Relaxed point defects in Cd2SeTe (R3m)

Each is one defect in a periodic cell, named by the atoms that it adds and removes. Nearby atoms may have rearranged, and its site needn't be the most stable one. Unless it was free, the lattice is the bulk crystal's, which may come from another functional.

One Se vacancy (Cd24Se11Te12, charge -2), relaxed in r2SCAN+rVV10:
47
Lattice="-8.9238 2.5761 -7.2879 -2.2309 -9.0162 -7.2879 -11.1547 1.288 7.2879" pbc="T T T"
Cd -11.662 -4.472 -11.27
Te -15.589 -3.875 -8.389
Te -6.692 -3.939 -8.39
Te -11.163 -3.794 -8.436
Te -8.887 0.161 -8.325
Te -4.125 -7.96 -8.142
Cd -4.471 -5.304 -7.375
Cd -9.002 -5.213 -7.373
Cd -6.747 -1.343 -7.357
Cd -17.826 -5.135 -7.274
Cd -13.32 -5.139 -7.264
Cd -11.075 -1.224 -7.276
Cd -8.571 2.315 -6.246
Se -13.457 2.637 -4.755
Se -9.045 -5.136 -4.693
Se -4.536 -5.131 -4.716
Se -6.675 -1.398 -4.703
Se -15.628 -1.294 -4.68
Se -17.721 -5.214 -4.617
Se -13.359 -5.064 -4.611
Se -20.268 -1.48 -4.601
Se -11.11 -0.968 -4.629
Cd -6.855 1.311 -4.319
Cd -6.783 -6.385 -3.961
Cd -9.007 -2.51 -3.952
Cd -10.836 2.054 -4.025
Cd -17.924 -2.618 -3.947
Cd -4.424 -2.589 -3.93
Cd -13.275 -2.42 -3.904
Cd -15.627 1.297 -3.922
Cd -11.218 -6.484 -3.778
Cd -15.521 -6.451 -3.691
Te -6.701 1.293 -1.327
Te -11.1 1.342 -1.173
Te -13.377 -2.584 -1.063
Te -8.963 -2.593 -1.08
Te -4.434 -2.549 -1.08
Te -15.614 1.281 -1.073
Te -11.265 -6.556 -0.924
Cd -4.434 0.117 -0.151
Cd -6.684 -3.854 -0.058
Cd -13.327 0.025 -0.063
Cd -8.872 0.031 -0.066
Cd -11.165 -3.941 0.043
Se -13.33 0.025 2.604
Se -8.975 -0.036 2.6
Cd -11.204 -1.456 3.416

Cd in place of one Se atom (Cd25Se11Te12, charge -1, atomic moments summing to 0.5 μB), loosely relaxed in r2SCAN+rVV10:
48
Lattice="-8.9238 2.5761 -7.2879 -2.2309 -9.0162 -7.2879 -11.1547 1.288 7.2879" pbc="T T T"
Cd -10.728 -6.282 -13.726
Cd -11.241 -3.862 -11.68
Cd -11.319 -6.528 -10.99
Te -11.127 -3.851 -8.551
Te -15.553 -3.858 -8.356
Te -6.731 -3.898 -8.389
Te -8.904 0.286 -8.161
Te -4.172 -7.884 -8.113
Cd -4.532 -5.235 -7.356
Cd -11.066 -1.298 -7.384
Cd -6.787 -1.322 -7.357
Cd -8.995 -5.194 -7.333
Cd -13.284 -5.099 -7.295
Cd -17.758 -5.14 -7.247
Se -8.967 -5.179 -4.675
Se -4.582 -5.069 -4.709
Se -11.217 -1.381 -4.698
Se -6.68 -1.431 -4.709
Se -13.522 2.585 -4.725
Se -17.699 -5.191 -4.601
Se -13.37 -5.178 -4.637
Se -15.631 -1.295 -4.644
Se -20.054 -1.176 -4.61
Cd -6.72 1.233 -4.479
Cd -6.718 -6.445 -3.898
Cd -17.886 -2.603 -3.922
Cd -8.942 -2.594 -3.906
Cd -11.164 -6.449 -3.808
Cd -13.431 -2.626 -3.846
Cd -4.473 -2.581 -3.834
Cd -11.509 1.111 -3.791
Cd -15.685 1.274 -3.85
Cd -15.536 -6.47 -3.668
Te -6.699 1.327 -1.322
Te -8.893 -2.523 -1.072
Te -11.1 -6.413 -0.96
Te -13.402 -2.592 -1.016
Te -4.438 -2.553 -1.016
Te -15.638 1.287 -1.02
Te -11.204 1.261 -0.928
Cd -4.444 0.104 -0.129
Cd -6.687 -3.856 -0.008
Cd -11.105 -3.8 0.031
Cd -8.825 0.064 -0.015
Cd -13.463 -0.044 0.105
Se -8.942 0.022 2.642
Se -13.387 0.005 2.737
Cd -11.15 -1.224 3.583
